Relaxed structures: Fd-3m ZnGa2O4(111) on P42/mmc PtS(110)

2 cells of ZnGa2O4(111) on 2 of PtS(110), with [1-10] along [001]; the film is strained by +4.0% and −3.5% in the plane and +0.0% along its normal. The learned potential PET-MAD placed the film on the substrate, for up to three pairs of terminations. DFT then relaxed up to 6 Å on each side of the interface, with the rest of the substrate held and the rest of the film rigid, and the same atoms of each slab alone.

The strained slab of Fd-3m ZnGa2O4(111) alone (32 Ga, 64 O and 16 Zn atoms), relaxed in r2SCAN+rVV10:
112
Lattice="0 6.1213 0 -9.8329 0 0 0 0 32" pbc="T T F"
Ga -1.903 0.06 6.665
Zn -3.552 3.121 7.324
Zn -8.246 0.059 7.427
O -2.64 1.488 7.427
O -2.641 4.754 7.427
O -0.35 0.059 7.548
O -7.62 1.728 7.659
O -7.62 4.512 7.658
O -5.166 0.059 7.811
O -5.261 3.12 7.81
O -0.35 3.12 7.8
Ga -8.446 3.12 8.624
Ga -6.044 1.611 8.698
Ga -6.044 4.629 8.698
Ga -1.08 1.667 8.815
Ga -1.079 4.574 8.814
Ga -3.7 0.059 8.941
O -1.945 0.06 9.677
O -6.875 3.12 9.812
O -6.776 0.059 9.904
O -1.928 3.121 9.879
O -4.488 1.43 10.013
O -9.44 1.735 9.994
O -9.439 4.505 9.993
O -4.489 4.81 10.014
Zn -8.572 0.059 10.611
Zn -3.751 3.12 10.631
Ga -5.371 0.059 11.207
Ga -0.369 3.12 11.192
Zn -6.94 3.12 11.748
Zn -2.019 0.059 11.807
O -6.117 1.43 12.442
O -1.204 1.749 12.444
O -1.201 4.491 12.442
O -6.121 4.809 12.444
O -3.857 0.061 12.473
O -8.774 3.122 12.473
O -8.67 0.06 12.558
O -3.754 3.121 12.558
Ga -7.002 0.059 13.598
Ga -9.459 1.59 13.598
Ga -4.544 1.591 13.599
Ga -2.085 3.12 13.598
Ga -9.461 4.652 13.599
Ga -4.542 4.65 13.598
O -5.333 0.06 14.638
O -0.416 3.12 14.638
O -0.312 0.059 14.724
O -5.229 3.12 14.724
O -7.883 1.432 14.753
O -2.969 1.75 14.754
O -2.966 4.493 14.753
O -7.886 4.811 14.754
Zn -2.139 0.061 15.394
Zn -7.055 3.121 15.394
Ga -8.639 0.06 16
Ga -3.723 3.121 16
Zn -5.309 0.06 16.605
Zn -0.393 3.12 16.605
O -9.395 1.43 17.246
O -4.482 1.749 17.247
O -4.479 4.491 17.246
O -9.398 4.809 17.247
O -7.135 0.061 17.276
O -2.218 3.122 17.276
O -2.115 0.06 17.362
O -7.031 3.121 17.362
Ga -0.446 0.059 18.401
Ga -7.822 1.591 18.402
Ga -2.904 1.59 18.401
Ga -5.363 3.12 18.401
Ga -7.82 4.65 18.401
Ga -2.906 4.652 18.402
O -8.61 0.06 19.441
O -3.694 3.12 19.441
O -3.59 0.059 19.528
O -8.507 3.12 19.528
O -1.328 1.432 19.556
O -6.247 1.75 19.557
O -6.244 4.493 19.556
O -1.331 4.811 19.557
Zn -0.511 3.122 20.207
Zn -5.42 0.061 20.266
Ga -2.164 0.062 20.816
Ga -6.999 3.123 20.803
Zn -8.619 0.061 21.378
Zn -3.8 3.123 21.395
O -2.933 1.451 22.001
O -7.888 1.752 21.988
O -7.888 4.49 21.987
O -2.933 4.795 22.004
O -0.613 0.062 22.119
O -5.596 3.121 22.096
O -5.495 0.061 22.194
O -0.594 3.123 22.316
Ga -8.678 3.122 23.071
Ga -1.465 1.522 23.188
Ga -1.462 4.726 23.186
Ga -6.328 1.572 23.312
Ga -6.327 4.672 23.312
Ga -3.929 0.061 23.39
O -7.114 0.061 24.192
O -2.188 0.061 24.194
O -7.205 3.124 24.185
O -4.753 1.455 24.346
O -4.75 4.786 24.346
O -2.181 3.12 24.449
O -9.732 1.7 24.555
Zn -4.118 3.12 24.601
O -9.733 4.547 24.556
Zn -8.829 0.064 24.66
Ga -0.629 3.124 25.343
